Relaxed point defects in Sn5ZrCdO13 (C2/m)

Each is one defect in a periodic cell, named by the atoms that it adds and removes. Nearby atoms may have rearranged, and its site needn't be the most stable one. Unless it was free, the lattice is the bulk crystal's, which may come from another functional.

O in place of one Zr atom (Cd8O105Sn40Zr7, charge -4), loosely relaxed in r2SCAN:
160
Lattice="-0.5728 -6.4391 6.7519 0.5728 -6.4391 -6.7519 23.0622 -1.6098 -0.3953" pbc="T T T"
Sn 15.103 -8.047 -6.174
O 17.204 -8.039 -5.982
O 19.798 -8.045 -5.734
Sn 21.834 -8.051 -5.561
Cd 11.849 -6.467 -5.641
O 0.815 -6.44 -5.001
Sn 2.143 -8.045 -4.882
Sn 2.133 -4.827 -4.882
O 3.403 -6.431 -4.755
O 15.044 -6.445 -4.844
O 7.463 -6.619 -4.563
Sn 5.513 -6.434 -4.609
Zr 8.889 -7.913 -4.351
O 21.727 -9.657 -4.246
O 21.728 -6.44 -4.248
O 10.679 -6.947 -3.851
O 18.363 -9.644 -3.781
O 18.361 -6.431 -3.784
O 5.247 -8.056 -3.285
O 5.296 -4.83 -3.291
O 13.548 -11.264 -2.854
O 13.524 -8.08 -2.882
Cd 10.564 -4.835 -2.929
O 13.451 -4.823 -2.94
Zr 14.834 -9.641 -2.784
O 1.884 -8.051 -2.822
Zr 14.709 -6.405 -2.779
O 1.866 -4.83 -2.826
O 16.209 -11.263 -2.663
O 16.148 -4.825 -2.67
O 16.173 -8.007 -2.632
Sn 18.204 -11.26 -2.478
Sn 18.172 -8.035 -2.471
Sn 18.154 -4.822 -2.479
O 8.425 -11.276 -2.289
O 20.254 -11.264 -2.302
O 8.452 -8.043 -2.309
O 20.239 -8.043 -2.296
O 8.371 -4.835 -2.311
O 20.232 -4.825 -2.302
Sn 21.528 -9.649 -2.185
Sn 21.517 -6.43 -2.186
O 22.823 -11.262 -2.071
O 22.818 -8.041 -2.072
O 22.814 -4.822 -2.074
Cd 11.532 -7.91 -1.968
Cd 11.678 -11.274 -1.813
Sn 1.807 -9.661 -1.511
Sn 1.805 -6.437 -1.512
Sn 1.801 -3.222 -1.513
O 3.83 -9.68 -1.364
O 3.823 -6.429 -1.363
O 3.821 -3.237 -1.364
O 18.145 -12.868 -1.153
Sn 5.165 -11.275 -1.223
O 18.146 -9.654 -1.153
Sn 5.123 -8.061 -1.227
O 18.142 -6.425 -1.151
Sn 5.162 -4.834 -1.231
O 18.144 -3.221 -1.151
Sn 5.121 -1.609 -1.227
O 6.424 -9.659 -1.066
O 10.51 -9.63 -1.064
O 6.389 -6.472 -1.052
O 6.388 -3.198 -1.052
Sn 8.504 -9.63 -1.038
Sn 8.465 -6.409 -1.023
O 10.46 -6.288 -1.003
O 10.46 -3.382 -1.017
Sn 8.463 -3.265 -1.017
O 14.775 -12.869 -0.696
O 14.775 -9.66 -0.697
O 14.702 -6.407 -0.695
O 14.704 -3.248 -0.694
O 1.67 -11.27 -0.202
O 1.68 -8.049 -0.203
O 1.663 -4.829 -0.202
O 1.68 -1.611 -0.203
O 21.375 -12.878 -0.12
O 21.369 -9.659 -0.121
O 21.37 -6.437 -0.119
O 21.365 -3.22 -0.12
O 8.437 -11.273 0.313
O 8.534 -8.056 0.312
O 12.548 -8.044 0.321
O 8.3 -4.837 0.344
O 8.541 -1.615 0.315
O 12.549 -1.628 0.315
O 12.567 -11.272 0.363
Sn 14.544 -11.263 0.605
Sn 14.529 -8.044 0.578
Sn 14.535 -4.829 0.644
O 4.882 -11.268 0.817
O 16.627 -11.265 0.811
O 16.63 -8.052 0.768
O 4.814 -8.04 0.809
O 4.915 -4.829 0.832
O 12.588 -4.835 0.838
O 16.629 -4.825 0.789
O 4.815 -1.618 0.81
Sn 17.905 -12.876 0.903
Sn 17.904 -9.656 0.903
Sn 17.893 -6.438 0.906
Sn 17.896 -3.214 0.905
O 19.225 -11.265 1.014
O 19.222 -8.044 1.018
O 19.217 -4.827 1.031
Cd 11.268 -9.651 1.112
Cd 11.229 -6.456 1.068
Cd 11.223 -3.22 1.055
Sn 21.262 -11.269 1.191
Sn 21.256 -8.051 1.19
Sn 21.252 -4.829 1.192
O 9.571 -11.301 1.266
O 0.242 -9.654 1.752
O 0.235 -6.444 1.752
O 0.234 -3.21 1.753
O 14.476 -9.645 1.91
Sn 1.57 -8.047 1.869
O 14.604 -6.482 1.93
Sn 1.541 -4.825 1.868
O 14.6 -3.173 1.928
O 2.829 -9.663 1.995
O 2.818 -6.423 1.996
O 2.819 -3.231 1.998
Sn 4.937 -9.662 2.144
Sn 4.917 -6.453 2.143
Sn 4.92 -3.205 2.145
O 6.886 -9.482 2.191
O 6.926 -6.488 2.273
O 6.928 -3.174 2.272
Zr 8.309 -8.185 2.401
Zr 8.263 -4.83 2.397
O 21.149 -9.659 2.503
O 9.608 -6.375 2.519
O 21.159 -6.44 2.505
O 9.61 -3.289 2.517
O 10.094 -9.161 2.888
O 17.787 -9.652 2.969
O 17.789 -6.439 2.971
O 4.671 -8.041 3.466
O 4.752 -4.83 3.461
O 1.312 -8.049 3.929
O 12.951 -8.008 3.867
O 1.296 -4.831 3.929
Zr 14.139 -9.682 3.973
Zr 14.262 -6.446 3.969
O 15.601 -8.08 4.123
Sn 17.599 -8.047 4.283
O 7.875 -8.067 4.448
O 19.666 -8.041 4.455
Sn 20.94 -9.656 4.566
Sn 20.959 -6.437 4.568
O 22.246 -8.051 4.68
Cd 10.959 -8.199 4.774
Sn 1.232 -6.44 5.241
O 3.256 -6.426 5.389
O 5.852 -6.452 5.686
Sn 7.932 -6.479 5.721
O 9.938 -6.482 5.68

O in place of one Zr atom (Cd8O105Sn40Zr7, charge -1, atomic moments summing to 0.9 μB), loosely relaxed in r2SCAN:
160
Lattice="-0.5728 -6.4391 6.7519 0.5728 -6.4391 -6.7519 23.0622 -1.6098 -0.3953" pbc="T T T"
Sn 15.13 -8.061 -6.204
O 17.186 -8.044 -5.998
O 19.779 -8.047 -5.77
Sn 21.818 -8.047 -5.59
Cd 12.048 -6.484 -5.497
O 0.808 -6.44 -5.021
Sn 2.114 -8.049 -4.906
O 14.969 -6.452 -4.88
O 8.37 -5.185 -4.895
Sn 2.088 -4.819 -4.907
O 3.392 -6.429 -4.789
O 7.648 -6.41 -4.79
Sn 5.424 -6.405 -4.641
O 21.723 -9.656 -4.277
Zr 9.121 -8.089 -4.294
O 21.721 -6.435 -4.279
O 10.273 -9.765 -4.155
O 10.668 -6.831 -3.899
O 18.319 -9.649 -3.815
O 18.32 -6.434 -3.818
O 5.427 -7.994 -3.308
O 5.375 -4.841 -3.31
O 13.361 -4.835 -2.952
O 13.453 -8.081 -2.934
Zr 14.808 -9.654 -2.814
O 1.924 -8.041 -2.842
Zr 14.713 -6.423 -2.802
O 1.907 -4.823 -2.844
O 16.149 -11.27 -2.695
O 16.128 -8.021 -2.683
O 16.104 -4.834 -2.715
Cd 10.937 -4.861 -2.591
Sn 18.173 -11.264 -2.509
Sn 18.156 -8.039 -2.503
Sn 18.144 -4.826 -2.51
O 20.231 -11.263 -2.326
O 8.531 -8.022 -2.312
O 20.225 -8.044 -2.326
O 8.563 -4.86 -2.285
O 20.22 -4.824 -2.328
O 8.531 -11.284 -2.16
Sn 21.517 -9.65 -2.214
Sn 21.507 -6.43 -2.215
O 22.826 -11.26 -2.102
O 22.818 -8.04 -2.1
O 22.816 -4.82 -2.103
Cd 11.64 -11.285 -1.766
Cd 11.613 -7.977 -1.801
Sn 1.809 -9.652 -1.536
Sn 1.799 -6.43 -1.533
Sn 1.798 -3.214 -1.536
O 3.869 -9.653 -1.397
O 3.85 -6.421 -1.389
O 3.849 -3.229 -1.35
O 18.088 -12.874 -1.19
Sn 5.16 -11.271 -1.245
O 18.09 -9.657 -1.191
Sn 5.14 -8.033 -1.235
O 18.092 -6.43 -1.189
Sn 5.164 -4.83 -1.234
O 18.092 -3.223 -1.188
Sn 5.136 -1.613 -1.244
O 6.448 -9.651 -1.072
O 6.437 -6.449 -1.066
O 6.432 -3.212 -1.093
Sn 8.479 -9.602 -0.989
Sn 8.5 -6.407 -0.982
Sn 8.49 -3.296 -0.992
O 10.495 -12.906 -0.86
O 10.471 -9.672 -0.858
O 10.508 -6.359 -0.893
O 10.503 -3.331 -0.919
O 14.714 -12.874 -0.73
O 14.704 -9.663 -0.73
O 14.686 -6.432 -0.73
O 14.694 -3.253 -0.73
O 1.703 -11.259 -0.221
O 1.717 -8.043 -0.222
O 1.707 -4.82 -0.22
O 1.71 -1.605 -0.221
O 21.375 -12.874 -0.145
O 21.372 -9.655 -0.147
O 21.374 -6.435 -0.145
O 21.371 -3.219 -0.145
O 8.491 -8.042 0.346
O 12.562 -1.653 0.29
O 12.55 -11.27 0.375
O 12.553 -8.033 0.359
O 8.375 -4.846 0.407
O 8.509 -1.676 0.376
O 8.351 -11.427 0.501
Sn 14.56 -11.27 0.572
Sn 14.559 -8.05 0.562
O 12.586 -4.878 0.629
Sn 14.56 -4.84 0.6
O 4.963 -11.257 0.811
O 16.61 -11.266 0.78
O 16.62 -8.056 0.751
O 4.876 -8.025 0.804
O 5.006 -4.815 0.839
O 16.619 -4.832 0.764
O 5.004 -1.585 0.835
Sn 17.902 -12.877 0.87
Sn 17.91 -9.657 0.872
Sn 17.905 -6.441 0.874
Sn 17.899 -3.22 0.872
O 19.21 -11.268 0.978
O 19.218 -8.046 0.983
O 19.21 -4.827 0.994
Cd 11.358 -3.245 1.142
Sn 21.25 -11.263 1.163
Sn 21.264 -8.046 1.162
Cd 11.299 -6.455 1.216
Sn 21.254 -4.828 1.164
Cd 11.437 -9.654 1.268
O 0.239 -9.64 1.734
O 0.256 -6.43 1.735
O 0.252 -3.217 1.737
Sn 1.559 -8.037 1.849
Sn 1.564 -4.815 1.85
O 14.417 -9.658 1.88
O 14.542 -6.474 1.898
O 14.512 -3.197 1.89
O 2.83 -9.668 1.972
O 2.845 -6.418 1.971
O 2.874 -3.199 1.98
Sn 4.89 -9.639 2.138
Sn 4.913 -6.442 2.137
Sn 4.965 -3.2 2.149
O 6.854 -9.447 2.239
O 6.946 -6.5 2.343
O 7.008 -3.188 2.35
Zr 8.349 -8.223 2.439
O 21.145 -9.654 2.474
O 21.154 -6.437 2.475
Zr 8.23 -4.911 2.455
O 9.643 -6.419 2.622
O 10.033 -9.371 2.838
O 17.749 -9.656 2.936
O 17.747 -6.441 2.939
O 4.689 -8.031 3.458
O 4.807 -4.818 3.458
O 12.873 -8.026 3.813
O 1.355 -8.042 3.913
Zr 14.232 -6.453 3.939
O 1.355 -4.822 3.913
O 12.89 -4.834 3.852
Zr 14.132 -9.681 3.952
O 15.552 -8.084 4.08
Sn 17.581 -8.05 4.249
O 19.651 -8.041 4.433
Sn 20.932 -9.653 4.536
O 7.987 -8.097 4.485
Sn 20.946 -6.433 4.538
O 22.247 -8.045 4.65
Cd 10.955 -8.141 4.834
Sn 1.228 -6.432 5.218
O 3.278 -6.429 5.416
O 5.877 -6.459 5.651
Sn 7.923 -6.543 5.774

O in place of one Zr atom (Cd8O105Sn40Zr7, charge -3, atomic moments summing to 0.9 μB), loosely relaxed in r2SCAN:
160
Lattice="-0.5728 -6.4391 6.7519 0.5728 -6.4391 -6.7519 23.0622 -1.6098 -0.3953" pbc="T T T"
Sn 15.11 -8.05 -6.179
O 17.199 -8.039 -5.984
O 19.797 -8.046 -5.743
Sn 21.839 -8.051 -5.567
Cd 11.934 -6.493 -5.568
O 0.821 -6.442 -5.005
Sn 2.144 -8.047 -4.888
O 15.009 -6.444 -4.85
Sn 2.136 -4.828 -4.889
O 3.414 -6.434 -4.764
O 7.474 -6.595 -4.58
Sn 5.513 -6.433 -4.613
Zr 8.889 -7.896 -4.368
O 21.729 -9.658 -4.253
O 21.729 -6.44 -4.255
O 10.206 -9.732 -4.184
O 10.663 -6.877 -3.879
O 18.351 -9.644 -3.79
O 18.347 -6.431 -3.792
O 5.27 -8.051 -3.285
O 5.307 -4.83 -3.296
O 13.496 -8.075 -2.887
O 13.41 -4.823 -2.92
O 13.511 -11.262 -2.845
Zr 14.827 -9.642 -2.789
O 1.893 -8.052 -2.828
Zr 14.713 -6.41 -2.778
O 1.878 -4.832 -2.832
O 16.188 -11.264 -2.674
Cd 10.809 -4.833 -2.684
O 16.13 -4.823 -2.69
O 16.156 -8.009 -2.642
Sn 18.191 -11.261 -2.485
Sn 18.162 -8.035 -2.478
Sn 18.144 -4.821 -2.486
O 20.243 -11.265 -2.308
O 8.481 -8.003 -2.328
O 20.229 -8.044 -2.302
O 8.483 -4.834 -2.319
O 20.221 -4.825 -2.307
O 8.455 -11.276 -2.233
Sn 21.52 -9.65 -2.192
Sn 21.51 -6.431 -2.193
O 22.818 -11.265 -2.079
O 22.814 -8.043 -2.08
O 22.81 -4.825 -2.081
Cd 11.521 -7.96 -1.944
Cd 11.636 -11.277 -1.801
Sn 1.799 -9.663 -1.519
Sn 1.797 -6.44 -1.521
Sn 1.794 -3.226 -1.521
O 3.829 -9.671 -1.363
O 3.82 -6.426 -1.359
O 3.818 -3.24 -1.36
O 18.129 -12.869 -1.163
Sn 5.14 -11.274 -1.232
O 18.129 -9.655 -1.164
Sn 5.112 -8.048 -1.229
O 18.125 -6.425 -1.16
Sn 5.149 -4.833 -1.234
O 18.125 -3.22 -1.16
Sn 5.11 -1.62 -1.229
O 6.419 -9.655 -1.082
Sn 8.47 -9.574 -1.083
O 6.398 -6.459 -1.073
O 6.398 -3.207 -1.072
O 10.47 -9.654 -0.962
Sn 8.468 -6.39 -1.025
O 10.476 -6.335 -0.964
Sn 8.468 -3.281 -1.021
O 10.477 -3.334 -0.96
O 14.746 -12.864 -0.701
O 14.748 -9.666 -0.701
O 14.714 -6.407 -0.701
O 14.714 -3.244 -0.701
O 1.678 -11.271 -0.208
O 1.684 -8.05 -0.208
O 1.668 -4.831 -0.206
O 1.684 -1.613 -0.208
O 21.38 -12.879 -0.126
O 21.376 -9.66 -0.127
O 21.376 -6.439 -0.125
O 21.372 -3.221 -0.126
O 8.372 -11.277 0.343
O 8.499 -8.042 0.297
O 12.557 -8.015 0.298
O 8.499 -1.631 0.298
O 12.557 -1.638 0.303
O 12.532 -11.268 0.383
O 8.328 -4.837 0.361
Sn 14.535 -11.265 0.601
Sn 14.537 -8.042 0.571
Sn 14.535 -4.827 0.637
O 4.897 -11.269 0.81
O 16.618 -11.266 0.804
O 16.625 -8.054 0.767
O 4.845 -8.037 0.811
O 4.941 -4.83 0.835
O 12.585 -4.827 0.754
O 16.624 -4.826 0.788
O 4.845 -1.622 0.812
Sn 17.907 -12.875 0.896
Sn 17.907 -9.658 0.895
Sn 17.9 -6.439 0.898
Sn 17.902 -3.216 0.898
O 19.224 -11.266 1.005
O 19.223 -8.046 1.009
O 19.221 -4.828 1.02
Cd 11.253 -6.437 1.112
Cd 11.253 -3.215 1.117
O 9.4 -11.273 1.204
Sn 21.267 -11.27 1.185
Cd 11.362 -9.601 1.18
Sn 21.262 -8.052 1.185
Sn 21.261 -4.831 1.187
O 0.249 -9.655 1.747
O 0.244 -6.444 1.749
O 0.243 -3.214 1.75
O 14.434 -9.646 1.901
Sn 1.571 -8.047 1.863
O 14.576 -6.477 1.925
Sn 1.55 -4.828 1.863
O 14.576 -3.176 1.925
O 2.842 -9.662 1.987
O 2.837 -6.428 1.991
O 2.836 -3.23 1.992
Sn 4.939 -9.661 2.139
Sn 4.929 -6.451 2.146
Sn 4.929 -3.205 2.148
O 6.901 -9.511 2.168
O 6.945 -6.49 2.307
O 6.945 -3.178 2.306
Zr 8.316 -8.212 2.383
Zr 8.272 -4.834 2.411
O 21.151 -9.66 2.497
O 21.16 -6.442 2.499
O 9.633 -6.375 2.565
O 10.091 -9.23 2.871
O 17.773 -9.652 2.96
O 17.777 -6.44 2.962
O 4.696 -8.047 3.466
O 4.757 -4.831 3.463
O 1.321 -8.051 3.923
O 12.92 -8.011 3.863
O 1.312 -4.833 3.924
Zr 14.14 -9.677 3.974
Zr 14.251 -6.445 3.963
O 15.581 -8.077 4.109
Sn 17.588 -8.047 4.275
O 7.909 -8.111 4.425
O 19.656 -8.042 4.449
Sn 20.934 -9.656 4.559
Sn 20.95 -6.438 4.56
O 22.242 -8.053 4.672
Cd 10.948 -8.151 4.807
Sn 1.224 -6.443 5.233
O 3.255 -6.435 5.39
O 5.846 -6.452 5.67
Sn 7.896 -6.54 5.668
O 9.897 -6.458 5.79

O in place of one Sn atom (Cd8O105Sn39Zr8, charge -2), loosely relaxed in r2SCAN:
160
Lattice="-0.5728 -6.4391 6.7519 0.5728 -6.4391 -6.7519 23.0622 -1.6098 -0.3953" pbc="T T T"
Sn 15.102 -8.061 -6.177
O 17.162 -8.051 -6.016
O 19.75 -8.054 -5.771
Sn 21.796 -8.048 -5.583
Cd 11.914 -6.435 -5.519
O 0.785 -6.436 -5.01
Sn 2.105 -8.041 -4.884
O 15.059 -6.44 -4.88
Sn 2.088 -4.818 -4.885
O 3.384 -6.42 -4.761
Sn 5.452 -6.432 -4.568
Zr 8.919 -8.039 -4.378
O 7.497 -6.511 -4.42
O 21.687 -9.658 -4.273
O 21.689 -6.435 -4.275
Zr 8.71 -4.829 -4.27
O 10.238 -6.382 -4.154
O 10.309 -9.572 -4.033
O 18.301 -9.658 -3.825
O 18.307 -6.432 -3.829
O 5.283 -8.047 -3.286
O 5.362 -4.794 -3.299
O 13.475 -8.062 -3.006
O 13.402 -4.847 -2.954
Zr 14.823 -9.666 -2.835
O 1.888 -8.045 -2.826
Zr 14.758 -6.432 -2.827
O 1.868 -4.812 -2.831
O 16.15 -11.283 -2.685
O 16.141 -8.04 -2.708
O 16.12 -4.822 -2.705
Sn 18.178 -11.269 -2.514
Sn 18.169 -8.043 -2.516
Sn 18.158 -4.825 -2.515
O 8.511 -4.539 -2.396
O 20.229 -11.266 -2.324
O 20.224 -8.042 -2.327
Cd 11.237 -4.784 -2.346
O 20.221 -4.823 -2.325
O 8.533 -11.223 -2.243
Sn 21.524 -9.653 -2.207
O 8.78 -8.097 -2.21
Sn 21.52 -6.426 -2.207
O 22.827 -11.261 -2.088
O 22.811 -8.04 -2.093
O 22.821 -4.815 -2.092
Cd 11.652 -11.397 -1.865
Cd 11.666 -8.277 -1.911
O 8.965 -6.79 -1.626
Sn 1.836 -9.644 -1.507
Sn 1.8 -6.425 -1.514
Sn 1.83 -3.214 -1.51
O 3.803 -6.406 -1.351
O 3.882 -9.633 -1.324
O 10.393 -6.59 -1.308
O 3.87 -3.236 -1.343
O 18.082 -12.881 -1.2
Sn 5.191 -11.243 -1.205
O 18.081 -9.657 -1.204
Sn 5.19 -7.985 -1.203
O 18.074 -6.435 -1.204
Sn 5.231 -4.85 -1.205
O 18.083 -3.221 -1.199
Sn 5.158 -1.612 -1.206
O 6.485 -9.616 -1.053
O 6.412 -6.436 -1.079
O 6.45 -3.19 -1
O 10.518 -12.923 -0.884
O 10.561 -9.813 -0.945
O 10.566 -3.26 -0.946
Sn 8.53 -3.239 -0.932
O 14.643 -12.901 -0.755
Sn 8.543 -9.674 -0.831
O 14.651 -9.658 -0.759
O 14.668 -6.454 -0.761
O 14.603 -3.229 -0.751
O 1.689 -11.256 -0.201
O 1.669 -8.041 -0.2
O 1.654 -4.813 -0.201
O 1.698 -1.6 -0.202
O 21.344 -12.876 -0.141
O 21.339 -9.653 -0.143
O 21.343 -6.435 -0.142
O 21.338 -3.217 -0.141
O 12.47 -8.021 0.316
O 8.447 -11.329 0.382
O 12.543 -11.28 0.399
O 12.459 -4.96 0.423
O 8.512 -1.575 0.365
Sn 14.474 -8.051 0.547
Sn 14.446 -4.855 0.545
O 8.708 -4.581 0.541
O 12.529 -1.645 0.485
Sn 14.53 -11.274 0.552
O 8.908 -8.296 0.575
O 16.589 -11.266 0.734
O 16.566 -8.06 0.734
O 16.556 -4.828 0.723
Sn 17.883 -12.878 0.859
O 4.976 -11.266 0.851
Sn 17.875 -9.65 0.856
O 4.886 -8.028 0.859
Cd 10.943 -6.481 0.873
Sn 17.843 -6.438 0.856
O 4.966 -4.801 0.878
Sn 17.864 -3.232 0.86
O 4.932 -1.589 0.852
O 19.182 -11.263 0.972
O 19.174 -8.038 0.975
O 19.17 -4.837 0.983
Sn 21.228 -11.264 1.167
Cd 11.289 -9.644 1.184
Sn 21.223 -8.045 1.167
Sn 21.221 -4.828 1.168
Cd 11.283 -3.336 1.181
O 0.214 -9.643 1.747
O 0.212 -3.209 1.75
O 0.215 -6.431 1.756
O 14.422 -9.654 1.863
Sn 1.538 -8.034 1.865
O 14.495 -6.463 1.868
Sn 1.529 -4.817 1.865
O 14.476 -3.25 1.864
O 2.813 -9.654 1.988
O 2.822 -6.42 1.999
O 2.819 -3.213 1.988
Sn 4.887 -9.632 2.15
O 6.932 -9.575 2.166
Sn 4.912 -6.423 2.159
Sn 4.903 -3.199 2.171
O 6.97 -6.45 2.284
Zr 8.339 -8.046 2.444
Zr 8.299 -4.827 2.425
O 6.958 -3.146 2.376
O 21.112 -9.653 2.477
O 21.121 -6.437 2.48
O 9.761 -9.791 2.716
O 9.687 -6.402 2.678
O 17.735 -9.658 2.924
O 17.723 -6.441 2.927
O 4.766 -8.033 3.481
O 4.785 -4.815 3.488
O 12.876 -8.047 3.79
O 12.911 -4.826 3.799
Zr 14.17 -9.675 3.926
O 1.343 -8.039 3.932
Zr 14.22 -6.452 3.909
O 1.337 -4.815 3.934
O 15.554 -8.077 4.065
Sn 17.589 -8.052 4.237
O 19.652 -8.041 4.428
Sn 20.947 -9.65 4.545
O 7.984 -8.044 4.499
Sn 20.957 -6.433 4.546
O 22.254 -8.043 4.662
Cd 11.139 -8.094 5.046
Sn 1.254 -6.427 5.242
O 3.293 -6.42 5.418
O 5.878 -6.438 5.678
Sn 7.939 -6.429 5.751

O in place of one Sn atom (Cd8O105Sn39Zr8, charge -4), loosely relaxed in r2SCAN:
160
Lattice="-0.5728 -6.4391 6.7519 0.5728 -6.4391 -6.7519 23.0622 -1.6098 -0.3953" pbc="T T T"
O 13.122 -8.025 -6.204
Sn 15.114 -8.04 -6.064
O 17.202 -8.042 -5.984
O 19.781 -8.049 -5.71
Cd 11.819 -6.357 -5.67
Sn 21.811 -8.053 -5.567
O 0.794 -6.45 -5.023
Sn 2.116 -8.058 -4.908
Sn 2.099 -4.838 -4.904
O 3.374 -6.447 -4.773
O 15.186 -6.442 -4.759
Sn 5.454 -6.452 -4.615
O 7.461 -6.484 -4.563
Zr 8.726 -4.84 -4.38
O 21.734 -9.662 -4.252
Zr 8.896 -8.039 -4.252
O 10.164 -6.385 -4.315
O 21.734 -6.442 -4.253
O 10.231 -9.713 -4.125
O 18.342 -9.651 -3.767
O 18.35 -6.435 -3.769
O 5.266 -4.786 -3.385
O 5.284 -8.078 -3.322
O 13.551 -8.057 -2.949
O 13.527 -4.804 -2.861
O 13.503 -11.252 -2.798
O 1.902 -8.063 -2.847
O 1.885 -4.843 -2.841
Zr 14.803 -9.654 -2.714
Zr 14.767 -6.419 -2.721
Cd 11.279 -11.366 -2.582
O 16.184 -11.265 -2.57
O 16.183 -8.034 -2.556
O 16.186 -4.821 -2.58
Sn 18.195 -11.261 -2.458
Sn 18.186 -8.041 -2.451
Sn 18.194 -4.824 -2.458
Cd 11.266 -4.702 -2.53
O 8.541 -4.514 -2.516
O 8.532 -11.305 -2.369
O 8.505 -8.249 -2.401
O 20.261 -11.264 -2.311
O 20.259 -8.047 -2.306
O 20.26 -4.829 -2.311
Sn 21.546 -9.654 -2.188
Sn 21.545 -6.441 -2.189
O 22.842 -11.269 -2.075
O 22.852 -8.051 -2.077
O 22.838 -4.828 -2.077
Cd 11.716 -8.163 -1.784
O 6.679 -6.078 -1.649
Sn 1.837 -9.674 -1.532
Sn 1.863 -6.453 -1.532
O 10.738 -6.389 -1.501
Sn 1.829 -3.229 -1.536
O 3.86 -9.707 -1.418
O 3.9 -6.449 -1.399
O 3.85 -3.221 -1.388
Sn 5.215 -11.3 -1.273
Sn 5.192 -8.116 -1.253
Sn 5.203 -4.792 -1.286
Sn 5.181 -1.608 -1.257
O 18.177 -12.867 -1.132
O 10.646 -9.884 -1.134
O 6.467 -9.731 -1.098
O 18.171 -9.656 -1.135
O 18.171 -6.427 -1.136
O 6.449 -3.164 -1.076
O 18.172 -3.217 -1.136
Sn 8.61 -9.639 -1.022
O 10.612 -3.251 -0.965
Sn 8.568 -3.249 -1.005
O 14.663 -12.872 -0.634
O 14.678 -9.642 -0.634
O 14.676 -6.417 -0.642
O 14.613 -3.219 -0.632
O 6.594 -6.961 -0.442
O 1.688 -11.282 -0.222
O 1.698 -8.061 -0.226
O 1.702 -4.841 -0.224
O 1.695 -1.618 -0.223
O 21.358 -12.879 -0.125
O 21.356 -9.659 -0.126
O 21.366 -6.439 -0.125
O 21.357 -3.223 -0.126
O 8.49 -11.28 0.263
O 8.555 -1.605 0.308
O 8.651 -4.676 0.392
O 9.041 -8.35 0.493
O 12.51 -7.949 0.471
Cd 10.776 -6.314 0.576
Sn 14.533 -11.252 0.686
Sn 14.482 -8.026 0.675
Sn 14.454 -4.835 0.689
O 4.903 -11.302 0.779
O 16.626 -11.261 0.785
O 12.582 -11.203 0.773
O 4.687 -8.107 0.805
O 16.613 -8.042 0.764
O 4.932 -4.85 0.776
O 16.597 -4.814 0.779
O 4.842 -1.607 0.795
Sn 17.896 -12.871 0.919
Sn 17.882 -9.644 0.918
Sn 17.859 -6.429 0.915
O 12.504 -4.924 0.9
Sn 17.881 -3.221 0.917
O 19.208 -11.259 1.045
Cd 11.201 -9.565 1.033
O 19.203 -8.035 1.04
O 19.2 -4.829 1.045
Sn 21.239 -11.269 1.187
Sn 21.235 -8.051 1.184
Sn 21.234 -4.831 1.185
Cd 11.253 -3.237 1.16
O 0.217 -9.661 1.729
O 0.223 -6.452 1.725
O 0.223 -3.223 1.727
Sn 1.553 -8.057 1.843
Sn 1.527 -4.839 1.844
O 2.786 -9.682 1.983
O 14.606 -9.616 1.994
O 14.641 -6.452 2.004
O 2.807 -6.433 1.977
O 2.81 -3.24 1.961
O 14.594 -3.206 1.989
Sn 4.892 -9.663 2.082
O 6.92 -9.555 2.054
Sn 4.907 -6.483 2.065
Sn 4.889 -3.231 2.097
O 6.892 -3.192 2.138
O 6.928 -6.534 2.225
Zr 8.14 -4.838 2.261
Zr 8.39 -8.066 2.35
O 21.154 -9.657 2.5
O 21.165 -6.44 2.5
O 9.662 -6.353 2.551
O 9.751 -9.773 2.651
O 17.769 -9.648 2.985
O 17.77 -6.433 2.987
O 4.734 -8.06 3.425
O 4.772 -4.864 3.395
O 1.315 -8.056 3.906
O 12.947 -8.041 3.874
O 1.302 -4.841 3.903
Zr 14.228 -9.661 4.028
Zr 14.206 -6.418 4.022
O 15.602 -8.035 4.222
Sn 17.609 -8.04 4.3
O 8.036 -8.049 4.413
O 19.679 -8.044 4.446
Sn 20.962 -9.655 4.562
Sn 20.966 -6.437 4.563
O 22.264 -8.05 4.678
Cd 11.196 -8.062 5.092
Sn 1.261 -6.448 5.217
O 3.287 -6.445 5.345
O 5.892 -6.47 5.63
Sn 7.987 -6.453 5.716
O 10.013 -6.387 5.699
